Relaxed point defects in NaMg4Al5BeZn5Li4Te20 (I-4)

Each is one defect in a periodic cell, named by the atoms that it adds and removes. Nearby atoms may have rearranged, and its site needn't be the most stable one. Unless it was free, the lattice is the bulk crystal's, which may come from another functional.

Te in place of one Na atom (Al10Be2Li8Mg8NaTe41Zn10, charge -1), loosely relaxed in r2SCAN:
80
Lattice="0 0 12.1337 14.1511 0 0 0 14.1511 0" pbc="T T T"
Al 13.001 3.995 0.001
Mg 2.844 5.613 0.036
Al 7.097 7.054 -0.001
Al 9.834 12.755 0.006
Mg 11.328 8.555 0.055
Te 11.837 13.408 1.413
Te 10.86 3.49 1.496
Te 5.102 6.299 1.546
Te 3.407 10.543 1.483
Te 6.419 2.096 1.552
Te 9.062 7.821 1.573
Te 7.785 12.015 1.554
Te 2.577 0.771 1.746
Te 0.624 5.136 1.659
Te 13.565 9.087 1.667
Zn 11.302 1.276 2.912
Li 1.366 2.881 3.036
Li 9.989 5.623 3.007
Be 0.01 7.115 3.019
Li 4.275 8.468 3.043
Li 12.726 11.378 2.952
Zn 2.859 12.628 2.984
Zn 7.069 14.113 3.044
Zn 5.642 4.193 3.089
Zn 8.457 9.912 3.12
Te 7.821 4.668 4.405
Te 12.201 6.501 4.431
Te 2.008 7.693 4.389
Te 9.185 0.669 4.51
Te 13.367 1.948 4.52
Te 6.328 9.447 4.539
Te 10.65 10.451 4.527
Te 0.748 12.154 4.51
Te 4.949 13.412 4.543
Te 3.499 3.694 4.578
Al 8.382 2.738 5.999
Mg 12.731 4.241 6.043
Mg 1.481 9.906 6.016
Al 2.73 5.773 6.056
Na 7.138 7.028 6.057
Al 11.432 8.433 6.061
Al 5.691 11.383 6.109
Mg 9.89 12.594 6.118
Al 14.136 14.136 6.088
Mg 4.182 1.499 6.155
Te 10.393 3.538 7.476
Te 0.806 4.942 7.616
Te 4.713 6.363 7.606
Te 9.511 7.788 7.645
Te 13.444 9.182 7.649
Te 3.65 10.639 7.614
Te 12.162 13.262 7.593
Te 1.972 0.673 7.679
Te 6.489 1.964 7.683
Te 7.624 12.142 7.731
Li 10.949 1.18 8.837
Li 5.737 4.266 9.019
Zn 4.197 8.452 9.042
Zn 10.065 5.692 9.099
Zn 14.126 7.002 9.062
Li 8.472 9.864 9.063
Be 7.01 14.124 9.103
Li 2.692 12.653 9.225
Zn 12.798 11.262 9.279
Zn 1.413 2.336 9.683
Te 12.881 2.678 9.857
Te 8.959 0.519 10.514
Te 5.019 13.564 10.483
Te 3.671 3.423 10.61
Te 7.889 5.086 10.567
Te 2.077 7.831 10.576
Te 6.312 9.034 10.572
Te 10.541 10.718 10.613
Te 12.12 6.318 10.694
Te 0.61 11.93 10.81
Te 0.348 1.505 12.002
Al 4.405 1.389 12.129
Mg 8.651 2.836 12.069
Al 1.308 9.862 12.127
Mg 5.585 11.304 12.055

Te in place of one Na atom (Al10Be2Li8Mg8NaTe41Zn10, charge +2, atomic moments summing to 0.6 μB), loosely relaxed in r2SCAN:
80
Lattice="0 0 12.1337 14.1511 0 0 0 14.1511 0" pbc="T T T"
Al 12.774 4.401 0.102
Mg 2.859 5.635 0.058
Mg 11.293 8.535 0.073
Al 1.347 9.812 0.079
Te 14.031 0.448 0.286
Te 6.347 2.103 1.535
Te 10.741 3.543 1.517
Te 3.426 10.555 1.512
Te 7.815 12.021 1.545
Te 2.565 0.753 1.615
Te 5.108 6.295 1.564
Te 9.05 7.827 1.569
Te 11.627 13.363 1.586
Te 0.604 5.081 1.66
Te 13.561 9.027 1.66
Zn 11.238 1.424 3.03
Li 1.399 2.844 3.034
Li 12.785 11.262 3.021
Zn 2.897 12.644 3.01
Zn 7.075 14.137 2.998
Zn 5.676 4.211 3.117
Li 9.912 5.679 3.069
Be 0.01 7.061 3.062
Li 4.269 8.445 3.071
Zn 8.482 9.906 3.133
Te 12.178 6.503 4.424
Te 1.995 7.633 4.416
Te 9.162 0.683 4.528
Te 13.388 1.959 4.481
Te 7.831 4.653 4.484
Te 6.333 9.464 4.505
Te 10.664 10.471 4.544
Te 0.764 12.161 4.49
Te 4.976 13.432 4.507
Te 3.505 3.667 4.554
Mg 12.646 4.228 5.977
Al 2.761 5.713 6.049
Mg 1.513 9.897 5.991
Mg 4.256 1.496 6.122
Al 8.434 2.737 6.078
Na 7.075 7.051 6.053
Al 11.418 8.433 6.057
Al 5.713 11.391 6.079
Mg 9.909 12.619 6.135
Al 14.149 14.139 6.055
Te 1.99 0.737 7.612
Te 10.493 3.481 7.575
Te 0.703 4.966 7.608
Te 4.675 6.333 7.633
Te 9.48 7.805 7.613
Te 13.458 9.191 7.626
Te 3.659 10.663 7.583
Te 12.178 13.364 7.618
Te 6.508 1.981 7.707
Te 7.643 12.149 7.702
Li 5.702 4.258 9.045
Zn 9.929 5.665 8.99
Zn 4.223 8.486 8.996
Li 8.45 9.871 9.036
Be 7.076 14.137 9.046
Li 11.259 1.329 9.062
Zn 1.538 2.88 9.052
Zn 0.01 7.083 9.111
Li 2.823 12.756 9.138
Zn 12.723 11.279 9.161
Te 5.107 13.542 10.441
Te 9.038 0.574 10.457
Te 13.411 2.488 10.478
Te 3.585 3.425 10.605
Te 7.851 5.099 10.552
Te 12.046 6.322 10.573
Te 2.102 7.855 10.576
Te 6.311 9.039 10.553
Te 10.567 10.701 10.583
Te 0.698 11.805 10.635
Al 4.427 1.363 12.002
Mg 8.547 2.851 12.046
Al 9.734 12.736 12
Al 7.078 7.069 12.127
Mg 5.608 11.283 12.051

Te in place of one Na atom (Al10Be2Li8Mg8NaTe41Zn10, charge -2, atomic moments summing to 0.6 μB), loosely relaxed in r2SCAN:
80
Lattice="0 0 12.1337 14.1511 0 0 0 14.1511 0" pbc="T T T"
Al 4.424 1.331 0.01
Mg 2.785 5.566 0.022
Al 9.807 12.776 0.018
Te 0.16 1.522 0.11
Mg 11.313 8.564 0.05
Te 6.449 2.077 1.532
Te 10.853 3.519 1.456
Te 5.068 6.273 1.502
Te 3.422 10.494 1.474
Te 7.75 12.017 1.546
Te 11.749 13.38 1.514
Te 0.566 5.152 1.633
Te 9.051 7.817 1.576
Te 13.554 9.089 1.66
Te 2.711 0.665 1.803
Zn 11.296 1.338 2.924
Li 1.3 2.796 2.87
Zn 5.591 4.159 3.042
Li 10.005 5.618 3.024
Be 0.004 7.112 3.018
Li 4.318 8.447 3.017
Li 12.747 11.362 2.978
Zn 2.938 12.558 3.028
Zn 8.464 9.925 3.104
Zn 7.062 14.113 3.06
Te 7.77 4.665 4.347
Te 2.034 7.743 4.328
Te 9.165 0.695 4.517
Te 3.446 3.687 4.521
Te 12.218 6.475 4.477
Te 6.346 9.447 4.538
Te 10.656 10.456 4.521
Te 0.766 12.159 4.515
Te 13.359 1.972 4.563
Te 4.98 13.393 4.601
Al 8.3 2.76 5.983
Al 2.796 5.833 5.979
Na 7.206 7.026 6.024
Mg 1.494 9.911 6.013
Al 11.442 8.437 6.058
Al 5.731 11.372 6.141
Mg 9.913 12.624 6.104
Al 0.001 14.142 6.108
Mg 4.12 1.51 6.153
Mg 12.751 4.217 6.215
Te 10.29 3.542 7.456
Te 0.902 5.064 7.546
Te 4.784 6.361 7.564
Te 9.516 7.825 7.648
Te 13.444 9.221 7.647
Te 3.671 10.613 7.624
Te 12.158 13.296 7.609
Te 1.964 0.661 7.728
Te 6.432 1.957 7.681
Te 7.672 12.137 7.744
Li 11.1 1.289 8.921
Zn 14.109 7.022 9.041
Zn 4.212 8.412 9.036
Li 5.655 4.239 9.054
Zn 10.052 5.706 9.083
Li 8.496 9.876 9.096
Be 7.04 14.13 9.089
Li 2.707 12.63 9.221
Zn 12.81 11.3 9.283
Te 13.038 2.991 9.532
Zn 1.3 2.106 9.949
Te 9.001 0.543 10.494
Te 7.866 5.085 10.549
Te 5.053 13.545 10.457
Te 3.587 3.334 10.639
Te 2.073 7.822 10.563
Te 6.322 9.026 10.569
Te 10.554 10.748 10.633
Te 12.09 6.361 10.675
Te 0.618 11.947 10.836
Al 13.016 3.899 12.033
Mg 5.573 11.292 12.042
Mg 8.653 2.849 12.059
Al 7.088 7.038 12.129
Al 1.308 9.852 12.122

Te in place of one Li atom (Al10Be2Li7Mg8Na2Te41Zn10, charge +1), relaxed in r2SCAN:
80
Lattice="0 0 12.1337 14.1511 0 0 0 14.1511 0" pbc="T T T"
Al 4.424 1.231 0.017
Al 12.817 4.311 0.012
Al 1.33 9.855 0.03
Na 0.054 14.124 0.04
Mg 2.866 5.661 0.092
Al 7.068 7.115 0.056
Mg 11.294 8.562 0.073
Te 6.398 2.095 1.538
Te 10.767 3.564 1.503
Te 3.404 10.563 1.507
Te 7.808 12.022 1.539
Te 11.775 13.397 1.544
Te 2.456 0.726 1.579
Te 0.577 5.103 1.648
Te 5.117 6.282 1.608
Te 9.048 7.865 1.6
Te 13.559 9.064 1.645
Zn 11.287 1.376 2.935
Li 1.433 2.835 2.987
Li 9.884 5.654 3.036
Be 14.115 7.074 3.004
Li 4.25 8.474 3.049
Li 12.737 11.321 2.996
Zn 2.907 12.727 2.973
Zn 7.114 14.118 3.035
Zn 5.698 4.18 3.14
Zn 8.457 9.951 3.147
Te 13.406 1.959 4.45
Te 12.148 6.485 4.391
Te 1.961 7.657 4.372
Te 9.214 0.674 4.515
Te 7.848 4.595 4.501
Te 6.313 9.439 4.526
Te 10.655 10.458 4.544
Te 0.77 12.164 4.454
Te 5.005 13.426 4.52
Te 3.527 3.636 4.58
Mg 12.641 4.201 5.933
Al 2.651 5.686 5.95
Na 7.206 7.02 5.982
Al 11.408 8.415 6.022
Mg 1.49 9.932 5.975
Al -0.001 14.129 6.018
Al 8.428 2.658 6.1
Al 5.736 11.401 6.081
Mg 9.938 12.622 6.133
Mg 4.32 1.467 6.177
Te 4.568 6.741 7.406
Te 1.981 0.759 7.574
Te 10.51 3.439 7.556
Te 0.691 4.991 7.585
Te 9.496 7.805 7.632
Te 13.433 9.181 7.576
Te 3.62 10.805 7.559
Te 12.198 13.364 7.61
Te 6.562 1.904 7.747
Te 7.681 12.081 7.708
Zn 10.074 5.647 8.91
Zn 1.207 2.801 9.003
Be 7.128 14.072 9.049
Li 11.335 1.347 9.113
Zn 14.129 7.112 9.093
Zn 4.08 8.727 9.097
Li 8.487 9.858 9.093
Zn 12.753 11.268 9.159
Li 2.792 12.839 9.181
Te 5.248 4.992 9.582
Te 9.094 0.498 10.452
Te 5.129 13.532 10.452
Te 13.384 2.341 10.59
Te 12.062 6.342 10.593
Te 2.075 7.823 10.597
Te 6.29 9.037 10.552
Te 10.587 10.717 10.602
Te 0.73 11.76 10.556
Te 8.06 5.144 10.696
Te 3.227 3.263 10.798
Mg 8.633 2.713 12.066
Mg 5.597 11.289 12.077
Al 9.851 12.752 12.112

Te in place of one Li atom (Al10Be2Li7Mg8Na2Te41Zn10, charge -1), loosely relaxed in r2SCAN:
80
Lattice="0 0 12.1337 14.1511 0 0 0 14.1511 0" pbc="T T T"
Al 7.092 7.091 0.02
Al 1.339 9.855 0.026
Mg 11.327 8.592 0.056
Mg 5.584 11.255 0.085
Al 9.894 12.792 0.103
Te 10.812 3.56 1.442
Te 6.315 2.139 1.542
Te 5.061 6.371 1.529
Te 2.345 0.766 1.554
Te 0.59 5.131 1.607
Te 9.062 7.959 1.553
Te 3.347 10.578 1.576
Te 7.827 12.075 1.619
Te 11.844 13.406 1.645
Te 13.559 9.1 1.662
Li 10.063 5.77 2.835
Zn 11.284 1.423 2.965
Li 1.361 2.867 2.972
Be 0.006 7.107 3.017
Zn 2.88 12.802 2.963
Zn 7.078 0.063 3.054
Zn 5.671 4.298 3.069
Li 4.244 8.489 3.072
Li 12.762 11.321 3.1
Zn 8.481 9.985 3.187
Te 7.952 4.845 4.171
Te 12.177 6.541 4.414
Te 1.968 7.713 4.4
Te 9.177 0.888 4.496
Te 13.379 2.037 4.523
Te 3.457 3.76 4.459
Te 6.322 9.464 4.523
Te 0.778 12.236 4.53
Te 4.956 13.46 4.516
Te 10.634 10.546 4.63
Al 8.29 3.059 6.02
Mg 12.617 4.274 6.039
Al 2.748 5.786 6.02
Na 7.018 6.979 6.016
Mg 1.48 9.962 6.005
Al 0.035 0.075 6.089
Al 11.37 8.45 6.065
Al 5.72 11.406 6.098
Mg 4.361 1.693 6.171
Mg 9.855 12.788 6.172
Te 6.875 0.844 7.469
Te 6.15 3.526 7.549
Te 2.052 0.847 7.609
Te 10.403 3.528 7.568
Te 0.726 5.003 7.59
Te 9.433 7.742 7.596
Te 13.411 9.205 7.611
Te 3.651 10.721 7.59
Te 12.186 13.436 7.639
Te 4.606 6.439 7.668
Te 7.718 11.845 7.823
Li 11.27 1.433 9.12
Zn 9.916 5.661 9.086
Zn 0.014 7.095 9.092
Zn 4.181 8.579 9.055
Li 2.847 12.825 9.129
Zn 1.491 2.923 9.2
Li 8.567 9.671 9.233
Zn 12.765 11.325 9.168
Be 7.155 13.764 9.459
Te 13.434 2.439 10.485
Te 9.097 0.533 10.618
Te 3.691 3.415 10.561
Te 7.813 5.143 10.604
Te 12.053 6.384 10.582
Te 2.092 7.829 10.607
Te 6.289 9.082 10.616
Te 0.756 11.787 10.56
Te 5.053 13.475 10.649
Te 10.618 10.793 10.652
Na 14.121 0.054 12.077
Al 4.291 1.393 12.124
Mg 8.533 2.905 12.086
Al 12.837 4.341 12.1
Mg 2.874 5.547 12.129

Te in place of one Li atom (Al10Be2Li7Mg8Na2Te41Zn10, charge -3), loosely relaxed in r2SCAN:
80
Lattice="0 0 12.1337 14.1511 0 0 0 14.1511 0" pbc="T T T"
Mg 2.883 5.527 0.004
Na 0.052 14.139 0.015
Mg 11.04 8.217 0.063
Al 7.104 7.397 0.31
Te 10.813 3.301 1.346
Te 6.442 2.264 1.38
Te 11.817 13.214 1.436
Te 2.448 0.78 1.525
Te 3.303 10.562 1.462
Te 7.739 12.158 1.527
Te 0.618 5.052 1.632
Te 5.068 6.337 1.599
Te 13.437 8.981 1.558
Te 8.948 8.266 2.001
Li 9.806 5.572 2.713
Zn 11.255 1.173 2.858
Be 14.096 7.057 2.948
Zn 2.879 12.752 2.908
Zn 7.199 0.186 2.977
Li 1.435 2.818 3.013
Li 4.205 8.515 3.043
Li 12.709 11.208 2.997
Zn 5.766 4.241 3.142
Zn 8.412 10.335 3.385
Te 12.091 6.473 4.302
Te 1.904 7.701 4.329
Te 13.393 1.891 4.403
Te 0.74 12.173 4.442
Te 4.955 13.453 4.397
Te 9.234 0.798 4.471
Te 3.527 3.741 4.52
Te 7.871 4.661 4.591
Te 6.229 9.557 4.554
Te 10.692 10.59 4.723
Mg 12.645 4.185 5.854
Mg 4.128 1.49 6.04
Al 2.725 5.817 5.98
Na 7.017 7.099 6.049
Al 11.379 8.383 6.019
Mg 1.466 9.943 5.965
Al 14.108 14.127 6.046
Al 5.636 11.492 6.102
Mg 9.807 12.821 6.145
Al 8.045 3.329 6.868
Te 6.581 1.197 7.152
Te 0.72 4.934 7.477
Te 1.945 0.746 7.596
Te 10.62 3.445 7.555
Te 4.575 6.414 7.599
Te 9.48 7.709 7.593
Te 13.44 9.125 7.565
Te 3.579 10.765 7.603
Te 12.155 13.356 7.649
Te 7.65 11.906 7.76
Zn 9.599 5.501 9
Zn 0.144 7.015 9.049
Zn 4.184 8.554 8.963
Li 11.359 1.373 9.147
Zn 1.45 2.895 9.147
Te 7.222 4.378 9.098
Li 8.485 9.689 9.095
Be 7.094 13.95 9.067
Zn 12.665 11.191 9.152
Li 2.767 12.813 9.195
Te 9.056 0.476 10.41
Te 13.499 2.332 10.529
Te 3.662 3.452 10.465
Te 12.273 6.299 10.489
Te 0.657 11.717 10.544
Te 5.072 13.589 10.493
Te 2.164 7.806 10.587
Te 6.276 9.1 10.601
Te 10.534 10.575 10.63
Mg 8.442 3.084 11.468
Te 9.035 5.876 11.707
Al 4.356 1.469 12.051
Al 12.848 4.274 12.099
Al 1.246 9.773 12.119
Mg 5.53 11.345 12.085
Al 9.811 12.697 12.059

Te in place of one Li atom (Al10Be2Li7Mg8Na2Te41Zn10, charge -2, atomic moments summing to 0.6 μB), loosely relaxed in r2SCAN:
80
Lattice="0 0 12.1337 14.1511 0 0 0 14.1511 0" pbc="T T T"
Na 14.125 14.119 0.118
Al 6.885 7.457 0.364
Te 6.407 2.249 1.418
Te 10.726 3.435 1.393
Te 2.45 0.77 1.514
Te 13.41 8.991 1.516
Te 3.279 10.553 1.507
Te 11.672 13.314 1.537
Te 0.57 5.085 1.608
Te 7.716 12.139 1.568
Te 4.934 6.361 1.693
Te 8.918 8.184 1.927
Zn 11.194 1.321 2.923
Li 1.494 2.853 2.926
Li 9.801 5.642 2.867
Be 14.105 7.101 2.942
Zn 2.855 12.765 2.917
Zn 7.102 0.166 2.982
Li 12.723 11.251 2.953
Zn 5.735 4.236 3.139
Li 4.19 8.556 3.146
Zn 8.449 10.266 3.372
Te 13.472 1.85 4.268
Te 12.114 6.53 4.284
Te 1.912 7.683 4.393
Te 4.956 13.428 4.438
Te 3.511 3.725 4.538
Te 0.746 12.156 4.458
Te 9.127 0.819 4.563
Te 7.845 4.703 4.561
Te 6.296 9.503 4.607
Te 10.708 10.611 4.688
Mg 12.885 4.21 5.647
Mg 4.091 1.445 6.014
Al 2.787 5.797 6.045
Al 11.394 8.426 6.01
Mg 1.467 9.932 5.986
Al 14.1 14.134 6.024
Al 5.65 11.454 6.116
Na 7.037 7.054 6.17
Mg 9.841 12.783 6.19
Al 8.391 2.894 6.376
Te 10.902 3.262 7.235
Te 6.358 1.614 7.525
Te 0.741 4.936 7.503
Te 1.914 0.754 7.595
Te 9.563 7.668 7.601
Te 13.432 9.141 7.582
Te 3.595 10.71 7.602
Te 4.639 6.31 7.708
Te 12.163 13.367 7.655
Te 7.63 12.012 7.754
Zn 10.171 5.337 8.68
Zn 0.041 7.005 9.038
Zn 4.159 8.491 8.982
Te 7.811 4.209 9.075
Li 8.442 9.694 9.079
Be 7.048 14.018 9.071
Li 11.369 1.392 9.162
Zn 1.485 2.908 9.175
Zn 12.686 11.21 9.158
Li 2.761 12.792 9.161
Te 9.041 0.49 10.423
Te 3.719 3.475 10.475
Te 12.124 6.225 10.467
Te 5.046 13.592 10.492
Te 13.521 2.323 10.57
Te 2.077 7.792 10.573
Te 6.188 9.174 10.628
Te 10.512 10.629 10.605
Te 0.653 11.761 10.567
Te 8.584 5.894 11.503
Mg 8.494 3.03 11.639
Al 4.347 1.463 12.043
Al 12.807 4.247 12.118
Mg 2.847 5.533 12.124
Mg 10.984 8.283 12.124
Al 1.239 9.792 12.113
Mg 5.469 11.392 12.126
Al 9.758 12.718 12.066

Te in place of one Mg atom (Al10Be2Li8Mg7Na2Te41Zn10, charge +2), relaxed in r2SCAN:
80
Lattice="0 0 12.1337 14.1511 0 0 0 14.1511 0" pbc="T T T"
Al 4.298 1.451 0.025
Al 12.814 4.309 0.019
Mg 2.834 5.567 0.09
Al 7.127 6.968 0.091
Mg 11.337 8.566 0.059
Na 13.954 14.101 0.157
Te 2.346 0.712 1.505
Te 6.364 2.118 1.539
Te 10.744 3.586 1.504
Te 5.105 6.273 1.586
Te 9.09 7.839 1.582
Te 3.272 10.512 1.649
Te 7.986 12.107 1.587
Te 0.575 5.078 1.664
Te 13.6 9.05 1.664
Te 11.504 13.332 1.702
Zn 11.226 1.457 2.983
Li 1.402 2.806 2.992
Be 0.015 7.055 3.044
Li 12.783 11.29 3.011
Zn 2.882 12.87 3.037
Zn 7.076 0.08 3.086
Li 9.925 5.661 3.088
Li 4.301 8.361 3.125
Zn 5.679 4.187 3.159
Zn 8.534 9.866 3.183
Te 12.179 6.503 4.417
Te 1.993 7.646 4.42
Te 13.375 1.959 4.464
Te 3.485 3.672 4.547
Te 7.818 4.693 4.508
Te 6.329 9.525 4.466
Te 0.782 12.172 4.49
Te 4.991 13.46 4.546
Te 9.172 0.742 4.579
Te 10.687 10.471 4.575
Mg 12.667 4.224 5.977
Na 7.094 7.124 6.005
Mg 1.504 9.914 5.993
Al 0.002 0.006 6.054
Al 8.432 2.79 6.113
Al 2.755 5.714 6.053
Al 11.413 8.411 6.065
Al 5.729 11.417 6.096
Mg 9.939 12.653 6.143
Mg 4.218 1.531 6.15
Te 1.972 0.772 7.627
Te 10.495 3.516 7.583
Te 0.728 4.952 7.608
Te 4.72 6.346 7.594
Te 9.465 7.81 7.628
Te 13.457 9.16 7.602
Te 3.674 10.677 7.589
Te 12.196 13.37 7.623
Te 6.483 2.031 7.725
Te 7.656 12.172 7.722
Zn 4.095 8.451 8.937
Be 7.132 0.044 9.027
Zn 9.988 5.689 9.019
Li 8.522 9.921 9.035
Li 11.396 1.425 9.076
Li 5.676 4.284 9.09
Zn 14.137 7.043 9.084
Zn 12.804 11.263 9.123
Li 2.749 12.749 9.109
Zn 1.376 2.856 9.185
Te 9.085 0.629 10.406
Te 5.048 13.772 10.362
Te 7.866 5.108 10.544
Te 6.34 8.864 10.494
Te 13.43 2.345 10.617
Te 3.57 3.428 10.597
Te 12.063 6.344 10.603
Te 2.102 7.775 10.582
Te 10.614 10.729 10.566
Te 0.71 11.809 10.622
Al 9.875 12.825 11.922
Mg 8.581 2.858 12.058
Al 1.284 9.792 12.077
Te 5.542 11.261 12.076

Te in place of one Zn atom (Al10Be2Li8Mg8Na2Te41Zn9, charge +2), loosely relaxed in r2SCAN:
80
Lattice="0 0 12.1337 14.1511 0 0 0 14.1511 0" pbc="T T T"
Na 0.058 0.015 0.038
Al 12.809 4.338 0.021
Al 1.332 9.847 0.023
Mg 11.336 8.597 0.081
Te 6.564 1.853 1.326
Te 5.045 6.584 1.422
Te 10.769 3.578 1.528
Te 3.396 10.588 1.502
Te 7.83 11.999 1.509
Te 2.471 0.777 1.605
Te 9.071 7.845 1.569
Te 11.78 13.408 1.552
Te 0.582 5.104 1.657
Te 13.584 9.072 1.672
Zn 11.317 1.386 2.929
Li 1.334 2.818 2.952
Te 5.588 4.139 3.023
Li 9.948 5.699 2.991
Be 14.138 7.086 3.031
Li 12.767 11.338 3.008
Zn 2.878 12.745 2.955
Zn 8.51 9.952 3.114
Zn 7.13 14 3.087
Li 4.19 8.605 3.174
Te 12.158 6.503 4.403
Te 1.963 7.651 4.43
Te 9.203 0.695 4.516
Te 13.384 1.972 4.498
Te 6.35 9.496 4.472
Te 10.672 10.481 4.539
Te 0.783 12.188 4.488
Te 4.985 13.418 4.526
Te 7.839 4.715 4.639
Te 3.27 3.608 4.809
Mg 12.658 4.236 5.962
Al 11.41 8.438 6.035
Mg 1.476 9.942 6
Al 5.733 11.388 6.094
Al 14.146 14.139 6.065
Mg 4.231 1.36 6.247
Al 8.428 2.601 6.151
Al 2.641 5.819 6.172
Na 6.964 7.207 6.162
Mg 9.94 12.62 6.156
Te 10.445 3.541 7.535
Te 9.462 7.796 7.587
Te 13.421 9.196 7.603
Te 3.67 10.653 7.564
Te 12.181 13.373 7.632
Te 1.931 0.767 7.681
Te 0.644 4.979 7.669
Te 4.634 6.327 7.677
Te 7.659 12.15 7.715
Te 6.489 1.967 7.769
Zn 9.961 5.714 9.032
Zn 4.176 8.501 9.02
Li 8.515 9.897 9.044
Li 11.353 1.401 9.075
Li 5.667 4.257 9.083
Zn 14.105 7.12 9.12
Li 2.794 12.719 9.118
Be 7.087 14.107 9.105
Zn 1.37 2.877 9.214
Zn 12.755 11.282 9.187
Te 9.096 0.534 10.431
Te 5.085 13.531 10.444
Te 7.841 5.11 10.539
Te 6.309 9.084 10.52
Te 13.388 2.386 10.595
Te 3.59 3.397 10.621
Te 12.03 6.366 10.617
Te 2.082 7.83 10.581
Te 10.581 10.737 10.609
Te 0.727 11.774 10.58
Mg 8.756 2.865 11.92
Al 4.31 1.305 12.046
Al 7.185 7.149 12.043
Mg 2.756 5.582 12.118
Mg 5.581 11.302 12.072
Al 9.865 12.785 12.101

Te in place of one Al atom (Al9Be2Li8Mg8Na2Te41Zn10, charge +3), relaxed in r2SCAN:
80
Lattice="0 0 12.1337 14.1511 0 0 0 14.1511 0" pbc="T T T"
Mg 11.289 8.482 0.028
Al 1.35 9.564 0.011
Al 12.845 4.234 0.062
Na 0.43 13.992 0.163
Mg 2.883 5.434 0.271
Te 3.391 10.495 1.38
Te 11.908 13.415 1.431
Te 6.528 2.286 1.492
Te 10.76 3.527 1.493
Te 7.882 12.125 1.464
Te 5.13 6.389 1.644
Te 9.012 7.885 1.56
Te 13.524 9.077 1.634
Te 0.547 5.075 1.746
Te 2.846 0.785 1.919
Zn 7.169 0.133 2.859
Zn 11.29 1.338 2.879
Zn 2.601 12.435 2.87
Li 9.884 5.654 2.969
Zn 8.583 10.071 2.998
Li 12.664 11.325 2.973
Li 1.397 2.886 3.141
Be 14.103 7.092 3.056
Li 4.119 8.492 3.097
Zn 5.767 4.311 3.165
Te 4.757 13.68 4.066
Te 12.102 6.475 4.365
Te 6.371 9.581 4.398
Te 9.181 0.709 4.487
Te 13.352 1.948 4.454
Te 3.543 3.821 4.549
Te 1.908 7.718 4.463
Te 0.669 12.098 4.543
Te 7.891 4.727 4.554
Te 10.637 10.474 4.569
Al 14.148 0.028 6.035
Mg 12.613 4.214 5.952
Na 7.004 7.119 6.024
Al 11.264 8.338 6.003
Mg 4.225 1.615 6.051
Al 8.477 2.75 6.079
Al 2.7 5.793 6.082
Mg 1.288 9.864 6.123
Te 5.684 11.604 6.119
Mg 10.009 12.709 6.079
Te 1.987 0.869 7.531
Te 10.506 3.45 7.608
Te 0.683 4.92 7.584
Te 4.616 6.526 7.616
Te 9.372 7.761 7.619
Te 13.266 9.008 7.602
Te 12.218 13.397 7.64
Te 6.494 1.974 7.653
Te 7.831 12.186 7.862
Te 2.919 10.72 8.338
Li 5.625 4.331 8.983
Zn 9.898 5.631 8.993
Zn 12.648 11.172 8.962
Be 7.111 0.086 9.096
Zn 14.035 6.925 9.11
Li 8.479 9.771 9.148
Li 11.497 1.433 9.182
Zn 1.391 2.893 9.198
Zn 3.991 8.4 9.274
Li 2.867 13.28 9.313
Te 0.892 11.423 10.245
Te 9.158 0.573 10.384
Te 7.784 5.127 10.524
Te 5.203 13.619 10.541
Te 11.991 6.219 10.619
Te 6.229 9.051 10.554
Te 10.631 10.72 10.587
Te 3.602 3.39 10.651
Te 1.983 7.498 10.698
Te 13.589 2.222 10.75
Mg 8.685 2.897 11.918
Al 9.934 12.819 12.032
Al 4.554 1.446 12.121
Al 7.051 7.093 12.118
Mg 5.664 11.306 12.057

Te in place of one Al atom (Al9Be2Li8Mg8Na2Te41Zn10, charge +2, atomic moments summing to 0.6 μB), relaxed in r2SCAN:
80
Lattice="0 0 12.1337 14.1511 0 0 0 14.1511 0" pbc="T T T"
Al 12.825 4.274 0.048
Mg 11.308 8.518 0.04
Na 0.263 13.986 0.019
Mg 2.86 5.487 0.181
Te 3.379 10.532 1.421
Te 6.444 2.21 1.512
Te 10.765 3.552 1.52
Te 7.846 12.099 1.49
Te 11.867 13.418 1.488
Te 5.116 6.343 1.617
Te 9.031 7.861 1.551
Te 13.541 9.082 1.644
Te 2.584 0.791 1.722
Te 0.554 5.097 1.707
Zn 7.129 0.08 2.928
Zn 11.293 1.358 2.915
Zn 2.668 12.58 2.852
Li 9.887 5.663 3.013
Be 14.113 7.094 3.045
Li 4.1 8.463 3.033
Zn 8.583 10.034 2.998
Li 12.692 11.326 3.002
Li 1.374 2.87 3.077
Zn 5.724 4.252 3.15
Te 4.82 13.58 4.22
Te 6.358 9.465 4.345
Te 12.119 6.488 4.384
Te 9.179 0.699 4.505
Te 13.359 1.965 4.482
Te 3.513 3.758 4.548
Te 7.859 4.694 4.531
Te 1.924 7.691 4.451
Te 0.711 12.132 4.52
Te 10.63 10.476 4.573
Al 0.011 0.023 6.045
Mg 12.625 4.225 5.972
Na 7.018 7.068 6.045
Al 11.314 8.367 6.029
Mg 4.224 1.573 6.089
Al 8.466 2.741 6.082
Al 2.71 5.761 6.07
Mg 1.353 9.888 6.069
Te 5.683 11.465 6.139
Mg 10.01 12.7 6.111
Te 1.985 0.845 7.581
Te 10.495 3.467 7.6
Te 0.687 4.945 7.596
Te 4.631 6.442 7.628
Te 9.396 7.772 7.619
Te 13.318 9.086 7.608
Te 12.222 13.404 7.644
Te 6.505 1.959 7.675
Te 7.89 12.187 7.933
Te 3.219 10.714 8.03
Li 5.663 4.291 9.005
Zn 9.915 5.646 9.009
Be 7.126 0.077 9.14
Zn 14.077 6.992 9.104
Zn 12.714 11.233 9.064
Li 11.453 1.431 9.164
Zn 1.396 2.903 9.201
Zn 4.05 8.438 9.163
Li 8.503 9.773 9.172
Li 2.863 13.123 9.277
Te 0.856 11.547 10.342
Te 9.146 0.603 10.454
Te 7.81 5.112 10.547
Te 5.18 13.616 10.535
Te 3.608 3.405 10.625
Te 12.008 6.272 10.606
Te 6.248 9.041 10.555
Te 10.625 10.744 10.609
Te 13.53 2.292 10.695
Te 2.023 7.617 10.66
Mg 8.638 2.895 12.014
Al 4.435 1.413 12.128
Al 7.051 7.081 12.121
Al 1.332 9.685 12.126
Mg 5.623 11.301 12.055
Al 9.908 12.821 12.078
